Relaxed structures from a DFT study of these cases:
- solid Zr(C6H10NO)2(NEt2)2 (C6H10NO has SMILES CN=C(C)C=C(C)[O-]); molecular crystal, 2 formula units per primitive cell
- gaseous Zr(C6H10NO)2(NEt2)2 (C6H10NO has SMILES CN=C(C)C=C(C)[O-]); 2 formula units per primitive cell

They can include metastable forms, forms that only their symmetry keeps from distorting, and reference structures, such as a clean host or a free molecule. Many lattices were held, and may come from another functional.

The crystal (ZrC20H40N4O2), relaxed in rev-vdW-DF2 with the lattice free:
{"group": "C2/c", "cell": {"a": 9.445, "b": 15.306, "c": 16.782, "beta": 93.06}, "sites": [["C", "8f", 0.0036, 0.2127, 0.4489], ["C", "8f", 0.0415, 0.4693, 0.8805], ["C", "8f", 0.1069, 0.4741, 0.6058], ["C", "8f", 0.1131, 0.2722, 0.4116], ["C", "8f", 0.1238, 0.3973, 0.9234], ["C", "8f", 0.1498, 0.0419, 0.8928], ["C", "8f", 0.1677, 0.2868, 0.7172], ["C", "8f", 0.1736, 0.1975, 0.2904], ["C", "8f", 0.1983, 0.4596, 0.13], ["C", "8f", 0.2397, 0.0193, 0.6666], ["H", "8f", 0.0093, 0.1456, 0.4253], ["H", "8f", 0.0216, 0.2092, 0.5144], ["H", "8f", 0.0562, 0.3595, 0.9618], ["H", "8f", 0.0789, 0.0347, 0.8387], ["H", "8f", 0.0989, 0.3398, 0.4332], ["H", "8f", 0.1045, 0.2375, 0.0652], ["H", "8f", 0.115, 0.2689, 0.6592], ["H", "8f", 0.1152, 0.3463, 0.7381], ["H", "8f", 0.1237, 0.1843, 0.2304], ["H", "8f", 0.1256, 0.1059, 0.9191], ["H", "8f", 0.126, 0.0104, 0.435], ["H", "8f", 0.1493, 0.4228, 0.5686], ["H", "8f", 0.1507, 0.2333, 0.7596], ["H", "8f", 0.1586, 0.1376, 0.3263], ["H", "8f", 0.1698, 0.3525, 0.8802], ["H", "8f", 0.1897, 0.0275, 0.6059], ["H", "8f", 0.2007, 0.0721, 0.704], ["H", "8f", 0.2032, 0.0438, 0.1902], ["H", "8f", 0.213, 0.4239, 0.9608], ["H", "8f", 0.2213, 0.2521, 0.4335], ["N", "8f", 0.1011, 0.272, 0.3247], ["N", "8f", 0.1055, 0.4754, 0.3339], ["O", "8f", 0.161, 0.3931, 0.1734], ["Zr", "4e", 0, 0.3653, 0.25]]}

A free molecule (20 C, 40 H, 4 N, 2 O and 1 Zr atoms), relaxed in rev-vdW-DF2:
67
pbc="F F F"
H 2.485 3.281 -1.7
H 3.645 -2.471 0.66
H 0.102 2.138 -3.922
H 1.065 3.6 -3.531
H -0.665 3.487 -3.072
H 1.905 -1.873 3.582
H 3.025 -3.059 2.837
H 1.271 -3.407 2.969
H 4.056 2.164 1.175
H 3.061 3.577 1.55
H 3.896 3.485 -0.019
H 3.864 -1.118 -2.518
H 3.192 -2.751 -2.61
H 4.438 -2.384 -1.394
H 2.777 0.706 2.392
H 1.032 0.57 2.746
H 1.824 2.164 2.789
H 1.934 -0.083 -3.191
H 0.195 -0.408 -2.954
H 1.305 -1.75 -3.32
H -1.101 -0.691 3.567
H -2.758 -0.61 4.232
H -1.768 0.867 4.129
H -2.682 2.869 -0.313
H -2.892 4.114 0.956
H -3.818 2.595 1.034
H -2.335 0.237 -2.984
H -4.04 -0.288 -3.079
H -2.732 -1.462 -3.366
H -1.619 -3.437 1.043
H -3.16 -3.517 0.15
H -1.907 -4.748 -0.142
H -2.757 -0.792 1.719
H -3.528 0.705 2.273
H -0.747 2.837 1.245
H -1.82 2.623 2.637
H -3.271 -0.005 -0.696
H -3.775 -1.67 -1.034
H -0.368 -2.984 -1.056
H -1.851 -3.109 -2.015
O -0.289 1.495 -1.365
O 0.556 -1.459 1.319
C 1.807 2.589 -1.2
C 2.691 -1.995 0.437
C 0.623 2.298 -1.848
C 1.747 -1.984 1.446
C 2.153 2.209 0.14
C 2.476 -1.598 -0.925
N 1.448 1.353 0.848
N 1.387 -0.978 -1.329
N -1.623 0.935 1.362
N -1.685 -1.372 -0.801
C 0.278 2.925 -3.171
C 2.02 -2.621 2.781
C 3.361 2.897 0.735
C 3.557 -1.983 -1.908
C 1.793 1.194 2.261
C 1.203 -0.798 -2.769
C -2.014 -0.077 3.617
C -2.842 3.029 0.764
C -3.028 -0.59 -2.762
C -2.074 -3.678 0.069
C -2.552 0.181 2.204
C -1.702 2.38 1.56
C -2.996 -0.914 -1.263
C -1.456 -2.798 -1.024
Zr -0.313 -0.041 0.053
